Relaxed structures: GaAs/Al0.5Ga0.5As0.4375P0.5625 on GaAs(001)

Each layer is strained to the substrate's lattice, and an alloy is one quasirandom cell.

Bulk Al0.5Ga0.5As0.4375P0.5625, strained in its (001) plane (8 Al, 7 As, 8 Ga and 9 P atoms), relaxed in r2SCAN+rVV10:
32
Lattice="7.9917 0 0 0 7.9917 0 0 0 10.8653" pbc="T T T"
Al 0.004 0.006 0.594
Ga 0.051 3.987 0.643
Ga 3.993 -0.001 0.68
Ga 3.942 3.995 0.722
As 6.02 0.009 2.049
As 6.014 3.989 2.049
As 1.974 0.007 2.05
P 1.975 3.991 2.05
Ga 1.991 2.05 3.428
Al 1.95 5.945 3.403
Al 6.044 5.991 3.443
Al 6 2.002 3.476
P 0.016 2.011 4.777
P 3.979 2.012 4.777
P 0.015 5.979 4.784
As 3.982 5.981 4.778
Al 0.049 0.006 6.073
Al 3.942 0.045 6.127
Al 0.005 3.989 6.112
Ga 3.991 3.951 6.167
P 1.974 0.008 7.459
As 6.012 0.008 7.457
P 1.979 3.987 7.456
P 6.014 3.988 7.453
Ga 1.947 2.003 8.784
Ga 6.047 2.052 8.824
Al 6.041 5.942 8.813
Ga 1.955 5.988 8.773
P 0.015 2.014 10.164
As 3.983 2.012 10.162
P 0.016 5.976 10.161
As 3.983 5.978 10.158

A superlattice of the two layers (12 Al, 35 As, 36 Ga and 13 P atoms), relaxed in r2SCAN:
96
Lattice="7.9917 0 0 0 7.9917 0 0 0 33.2508" pbc="T T T"
Ga 0.01 0.005 0.69
Ga 3.984 0.042 0.705
Ga 0.001 3.991 0.701
Ga 3.994 3.953 0.721
As 1.993 0.008 2.121
As 5.997 0.009 2.103
As 1.993 3.987 2.123
As 5.998 3.986 2.121
Ga 1.99 1.998 3.538
Ga 6.001 1.994 3.532
Ga 1.999 5.993 3.522
Ga 5.992 5.997 3.516
As 3.997 1.996 4.939
As 3.997 5.995 4.936
As 7.99 5.995 4.934
As 7.99 1.996 4.953
Ga 3.997 3.996 6.351
Ga 7.991 3.999 6.354
Ga 0 7.988 6.356
Ga 3.996 7.991 6.353
As 1.998 3.997 7.767
As 5.993 3.997 7.767
As 1.998 7.99 7.767
As 5.993 7.99 7.767
Ga 1.998 1.997 9.18
Ga 5.994 1.997 9.179
Ga 1.998 5.994 9.182
Ga 5.993 5.994 9.18
As 3.997 1.996 10.593
As 7.991 1.996 10.594
As 3.997 5.995 10.592
As 7.991 5.995 10.594
Ga 7.988 -0.001 12.011
Ga 0 3.996 12.005
Ga 3.996 3.997 12.001
Ga 3.999 7.99 12.008
As 2.001 3.998 13.413
As 5.991 3.998 13.414
As 2 7.99 13.416
As 5.992 7.99 13.434
Ga 2.004 1.999 14.822
Ga 5.989 2.009 14.835
Ga 2 5.992 14.829
Ga 5.993 5.982 14.843
As 0.008 2.004 16.229
As 3.989 2.006 16.249
As 0.009 5.988 16.252
As 3.988 5.985 16.253
Al 0.002 0.013 17.636
Ga 3.994 0.002 17.652
Ga 0.042 3.983 17.663
Ga 3.953 3.994 17.682
P 1.991 3.988 19.034
As 1.991 0.008 19.053
As 6.002 0.012 19.056
As 6 3.987 19.05
Ga 2.001 2.053 20.425
Al 1.96 5.94 20.393
Al 6.035 5.991 20.439
Al 5.991 2.003 20.477
P 0.016 2.012 21.764
P 3.979 2.013 21.781
P 0.017 5.978 21.765
As 3.982 5.981 21.777
Al 0.049 0.005 23.056
Al 3.942 0.044 23.122
Al 0.005 3.99 23.098
Ga 3.992 3.953 23.16
P 1.972 0.007 24.444
As 6.014 0.006 24.444
P 1.977 3.989 24.441
P 6.017 3.989 24.441
Ga 1.946 2.004 25.765
Ga 6.048 2.052 25.809
Al 6.041 5.941 25.8
Ga 1.952 5.988 25.757
P 0.017 2.015 27.145
As 3.981 2.014 27.146
P 0.016 5.975 27.145
As 3.981 5.976 27.142
Al 0.005 0.007 28.435
Ga 3.992 -0.001 28.525
Ga 0.053 3.986 28.491
Ga 3.938 3.996 28.575
As 1.97 0.008 29.892
As 6.025 0.01 29.887
P 1.971 3.991 29.91
As 6.017 3.988 29.892
Al 1.94 5.955 31.248
Ga 1.985 2.04 31.281
Al 6.004 2 31.311
Al 6.052 5.994 31.275
P 0.006 2.005 32.623
P 3.988 2.007 32.602
P 0.007 5.987 32.628
As 3.989 5.985 32.596
